Relaxed structures: Fm-3m HfC(100) on Fm-3m RbF(100)

13 cells of HfC(100) on 9 of RbF(100), with [05-1] along [011]; the film is strained by +0.4% and +0.4% in the plane and +0.1% along its normal. The learned potential PET-MAD placed the film on the substrate, for up to three pairs of terminations. DFT then relaxed up to 6 Å on each side of the interface, with the rest of the substrate held and the rest of the film rigid, and the same atoms of each slab alone.

The interface (65 C, 63 F, 65 Hf and 63 Rb atoms), relaxed in r2SCAN+rVV10:
256
Lattice="11.8542 0 0 0 11.8542 0 0 0 43.2" pbc="T T F"
Rb 0 0.001 6.897
Rb 3.952 0.001 6.897
Rb 7.903 0.001 6.897
Rb 0 3.952 6.897
Rb 3.952 3.952 6.897
Rb 7.903 3.952 6.897
Rb 0 7.904 6.897
Rb 3.952 7.904 6.897
Rb 7.903 7.904 6.897
F 1.975 1.975 6.95
F 5.927 1.975 6.95
F 9.878 1.975 6.95
F 1.975 5.927 6.95
F 5.927 5.927 6.95
F 9.878 5.927 6.95
F 1.975 9.878 6.95
F 5.927 9.878 6.95
F 9.878 9.878 6.95
F 0.001 0.005 9.672
F 3.952 0.005 9.672
F 7.903 0.005 9.672
Rb 1.985 1.984 9.702
Rb 5.937 1.984 9.702
Rb 9.888 1.984 9.702
F 0.001 3.956 9.672
F 3.952 3.956 9.672
F 7.903 3.956 9.672
Rb 1.985 5.936 9.702
Rb 5.937 5.936 9.702
Rb 9.888 5.936 9.702
F 0.001 7.907 9.672
F 3.952 7.907 9.672
F 7.903 7.907 9.672
Rb 1.985 9.887 9.702
Rb 5.937 9.887 9.702
Rb 9.888 9.887 9.702
Rb 0 0 12.497
Rb 3.951 0 12.497
Rb 7.903 0 12.497
F 1.976 1.976 12.497
F 5.927 1.976 12.497
F 9.879 1.976 12.497
Rb 0 3.951 12.497
Rb 3.951 3.951 12.497
Rb 7.903 3.951 12.497
F 1.976 5.927 12.497
F 5.927 5.927 12.497
F 9.879 5.927 12.497
Rb 0 7.903 12.497
Rb 3.951 7.903 12.497
Rb 7.903 7.903 12.497
F 1.976 9.879 12.497
F 5.927 9.879 12.497
F 9.879 9.879 12.497
F 0 0 15.291
F 3.951 0 15.291
F 7.903 0 15.291
Rb 1.976 1.976 15.291
Rb 5.927 1.976 15.291
Rb 9.879 1.976 15.291
F 0 3.951 15.291
F 3.951 3.951 15.291
F 7.903 3.951 15.291
Rb 1.976 5.927 15.291
Rb 5.927 5.927 15.291
Rb 9.879 5.927 15.291
F 0 7.903 15.291
F 3.951 7.903 15.291
F 7.903 7.903 15.291
Rb 1.976 9.879 15.291
Rb 5.927 9.879 15.291
Rb 9.879 9.879 15.291
Rb 0 0 18.085
Rb 3.951 0 18.085
Rb 7.903 0 18.085
F 1.976 1.976 18.085
F 5.927 1.976 18.085
F 9.879 1.976 18.085
Rb 0 3.951 18.085
Rb 3.951 3.951 18.085
Rb 7.903 3.951 18.085
F 1.976 5.927 18.085
F 5.927 5.927 18.085
F 9.879 5.927 18.085
Rb 0 7.903 18.085
Rb 3.951 7.903 18.085
Rb 7.903 7.903 18.085
F 1.976 9.879 18.085
F 5.927 9.879 18.085
F 9.879 9.879 18.085
F 4.007 0.048 20.836
F 11.815 0.044 20.835
Rb 1.985 1.971 20.848
Rb 1.994 5.926 20.838
F 11.821 7.848 20.833
F 4.014 7.858 20.834
Rb 1.986 9.878 20.843
Rb 5.934 9.878 20.839
Rb 9.889 9.867 20.847
F 7.918 0.09 20.935
Rb 5.923 1.948 20.919
Rb 9.915 1.956 20.907
F 4.058 3.94 20.926
F 11.773 3.956 20.927
Rb 5.916 5.931 20.934
Rb 9.898 5.945 20.931
F 7.901 7.803 20.919
F 7.92 3.928 21.284
F 2.023 1.975 23.441
F 2.006 5.986 23.424
F 1.966 9.948 23.416
F 5.882 9.871 23.432
F 9.899 9.887 23.431
Rb 0.085 7.995 23.804
Rb 3.874 8.021 23.813
Rb 0.034 11.83 23.811
Rb 3.898 11.841 23.819
Rb 0.259 3.991 23.862
Rb 3.833 3.976 23.872
Rb 7.844 8.031 23.859
Rb 7.876 11.604 23.875
Rb 8.012 3.687 24.148
F 6.086 1.565 24.747
F 10.386 2.181 24.761
F 5.413 5.932 24.78
F 9.814 6.543 24.795
Hf 6.099 1.363 26.971
Hf 10.628 2.245 26.977
C 1.085 2.71 27.044
C 2.904 5.429 27.046
Hf 5.215 5.894 26.959
Hf 9.747 6.776 26.963
C 9.281 9.087 27.047
C 6.562 10.907 27.044
C 3.801 0.873 27.05
C 8.36 1.793 27.055
C 5.642 3.628 27.052
C 10.202 4.503 27.058
C 7.483 6.353 27.057
C 0.193 7.267 27.055
C 4.725 8.193 27.054
C 1.995 9.998 27.066
C 11.119 11.8 27.053
Hf 1.549 0.422 27.191
Hf 3.344 3.156 27.205
Hf 0.648 4.983 27.203
Hf 2.442 7.719 27.195
Hf 7.009 8.65 27.203
Hf 11.571 9.55 27.192
Hf 4.274 10.443 27.195
Hf 8.836 11.346 27.206
Hf 7.921 4.077 27.256
C 1.534 0.426 29.374
Hf 3.844 0.884 29.408
C 6.093 1.334 29.372
Hf 8.375 1.785 29.399
C 10.659 2.24 29.373
Hf 1.054 2.696 29.412
C 3.369 3.159 29.375
Hf 5.636 3.618 29.399
C 7.921 4.072 29.39
Hf 10.208 4.525 29.399
C 0.622 4.98 29.375
Hf 2.937 5.444 29.411
C 5.186 5.899 29.376
Hf 7.468 6.357 29.399
C 9.752 6.806 29.377
Hf 0.146 7.255 29.408
C 2.457 7.715 29.376
Hf 4.737 8.147 29.408
C 7.012 8.624 29.375
Hf 9.297 9.056 29.412
C 11.567 9.536 29.375
Hf 1.995 9.998 29.431
C 4.278 10.459 29.376
Hf 6.548 10.938 29.412
C 8.833 11.371 29.375
Hf 11.109 11.846 29.408
Hf 1.539 0.423 31.703
C 3.819 0.879 31.703
Hf 6.099 1.335 31.703
C 8.378 1.791 31.703
Hf 10.658 2.247 31.703
C 1.083 2.703 31.703
Hf 3.363 3.159 31.703
C 5.643 3.614 31.703
Hf 7.922 4.07 31.703
C 10.202 4.526 31.703
Hf 0.627 4.982 31.703
C 2.907 5.438 31.703
Hf 5.187 5.894 31.703
C 7.466 6.35 31.703
Hf 9.746 6.806 31.703
C 0.171 7.262 31.703
Hf 2.451 7.718 31.703
C 4.731 8.174 31.703
Hf 7.01 8.63 31.703
C 9.29 9.086 31.703
Hf 11.57 9.541 31.703
C 1.995 9.998 31.703
Hf 4.275 10.453 31.703
C 6.554 10.909 31.703
Hf 8.834 11.365 31.703
C 11.114 11.821 31.703
C 1.538 0.422 34.031
Hf 3.82 0.88 33.978
C 6.097 1.334 34.031
Hf 8.379 1.792 33.978
C 10.656 2.246 34.031
Hf 1.084 2.704 33.978
C 3.361 3.158 34.031
Hf 5.644 3.616 33.978
C 7.921 4.07 34.031
Hf 10.203 4.527 33.978
C 0.626 4.982 34.031
Hf 2.908 5.439 33.978
C 5.185 5.894 34.031
Hf 7.467 6.351 33.978
C 9.744 6.806 34.031
Hf 0.172 7.263 33.978
C 2.449 7.717 34.031
Hf 4.732 8.175 33.978
C 7.009 8.629 34.031
Hf 9.291 9.087 33.978
C 11.568 9.541 34.031
Hf 1.996 9.999 33.978
C 4.273 10.453 34.031
Hf 6.555 10.91 33.978
C 8.833 11.365 34.031
Hf 11.115 11.822 33.978
Hf 1.538 0.423 36.232
Hf 6.098 1.335 36.232
Hf 10.657 2.247 36.232
Hf 3.362 3.159 36.232
Hf 7.922 4.071 36.232
Hf 0.627 4.982 36.232
Hf 5.186 5.894 36.232
Hf 9.745 6.806 36.232
Hf 2.45 7.718 36.232
Hf 7.01 8.63 36.232
Hf 11.569 9.542 36.232
Hf 4.274 10.454 36.232
Hf 8.833 11.366 36.232
C 3.818 0.879 36.31
C 8.378 1.79 36.31
C 1.083 2.702 36.31
C 5.642 3.614 36.31
C 10.201 4.526 36.31
C 2.906 5.438 36.31
C 7.466 6.35 36.31
C 0.171 7.261 36.31
C 4.73 8.173 36.31
C 9.29 9.085 36.31
C 1.995 9.997 36.31
C 6.554 10.909 36.31
C 11.113 11.821 36.31

The strained slab of Fm-3m HfC(100) alone (65 C and 65 Hf atoms), relaxed in r2SCAN+rVV10:
130
Lattice="11.8542 0 0 0 11.8542 0 0 0 22.4" pbc="T T F"
C 3.817 0.881 6.57
C 8.376 1.793 6.57
C 1.081 2.704 6.57
C 5.64 3.616 6.57
C 10.2 4.528 6.57
C 2.905 5.44 6.57
C 7.464 6.352 6.57
C 0.169 7.264 6.57
C 4.729 8.176 6.57
C 9.288 9.088 6.57
C 1.993 9.999 6.57
C 6.552 10.911 6.57
C 11.111 11.823 6.57
Hf 1.537 0.426 6.657
Hf 6.097 1.337 6.657
Hf 10.656 2.249 6.657
Hf 3.361 3.161 6.657
Hf 7.92 4.073 6.657
Hf 0.625 4.985 6.657
Hf 5.185 5.897 6.657
Hf 9.744 6.809 6.657
Hf 2.449 7.72 6.657
Hf 7.008 8.632 6.657
Hf 11.568 9.544 6.657
Hf 4.273 10.456 6.657
Hf 8.832 11.368 6.657
C 1.537 0.425 8.869
Hf 3.817 0.881 8.91
C 6.096 1.337 8.869
Hf 8.376 1.793 8.91
C 10.656 2.249 8.869
Hf 1.081 2.705 8.91
C 3.361 3.161 8.869
Hf 5.641 3.617 8.91
C 7.92 4.073 8.869
Hf 10.2 4.529 8.91
C 0.625 4.985 8.869
Hf 2.905 5.441 8.91
C 5.185 5.897 8.869
Hf 7.465 6.352 8.91
C 9.744 6.808 8.869
Hf 0.17 7.264 8.91
C 2.449 7.72 8.869
Hf 4.729 8.176 8.91
C 7.008 8.632 8.869
Hf 9.288 9.088 8.91
C 11.568 9.544 8.869
Hf 1.993 10 8.91
C 4.273 10.456 8.869
Hf 6.553 10.912 8.91
C 8.832 11.368 8.869
Hf 11.112 11.824 8.91
Hf 1.537 0.425 11.201
C 3.817 0.881 11.201
Hf 6.097 1.337 11.201
C 8.376 1.793 11.201
Hf 10.656 2.249 11.201
C 1.081 2.705 11.201
Hf 3.361 3.161 11.201
C 5.641 3.617 11.201
Hf 7.92 4.073 11.201
C 10.2 4.529 11.201
Hf 0.626 4.985 11.201
C 2.905 5.441 11.201
Hf 5.185 5.897 11.201
C 7.464 6.353 11.201
Hf 9.744 6.808 11.201
C 0.17 7.264 11.201
Hf 2.449 7.72 11.201
C 4.729 8.176 11.201
Hf 7.009 8.632 11.201
C 9.288 9.088 11.201
Hf 11.568 9.544 11.201
C 1.993 10 11.201
Hf 4.273 10.456 11.201
C 6.553 10.912 11.201
Hf 8.832 11.368 11.201
C 11.112 11.824 11.201
C 1.536 0.425 13.529
Hf 3.818 0.882 13.476
C 6.095 1.337 13.529
Hf 8.377 1.794 13.476
C 10.654 2.249 13.529
Hf 1.082 2.706 13.476
C 3.359 3.161 13.529
Hf 5.642 3.618 13.476
C 7.919 4.072 13.529
Hf 10.201 4.53 13.476
C 0.624 4.984 13.529
Hf 2.906 5.442 13.476
C 5.183 5.896 13.529
Hf 7.465 6.354 13.476
C 9.743 6.808 13.529
Hf 0.171 7.265 13.476
C 2.448 7.72 13.529
Hf 4.73 8.177 13.476
C 7.007 8.632 13.529
Hf 9.289 9.089 13.476
C 11.566 9.544 13.529
Hf 1.994 10.001 13.476
C 4.271 10.456 13.529
Hf 6.554 10.913 13.476
C 8.831 11.367 13.529
Hf 11.113 11.825 13.476
Hf 1.537 0.426 15.73
Hf 6.096 1.338 15.73
Hf 10.655 2.249 15.73
Hf 3.36 3.161 15.73
Hf 7.92 4.073 15.73
Hf 0.625 4.985 15.73
Hf 5.184 5.897 15.73
Hf 9.743 6.809 15.73
Hf 2.448 7.721 15.73
Hf 7.008 8.632 15.73
Hf 11.567 9.544 15.73
Hf 4.272 10.456 15.73
Hf 8.832 11.368 15.73
C 3.816 0.881 15.808
C 8.376 1.793 15.808
C 1.081 2.705 15.808
C 5.64 3.617 15.808
C 10.2 4.528 15.808
C 2.905 5.44 15.808
C 7.464 6.352 15.808
C 0.169 7.264 15.808
C 4.728 8.176 15.808
C 9.288 9.088 15.808
C 1.993 10 15.808
C 6.552 10.912 15.808
C 11.111 11.823 15.808
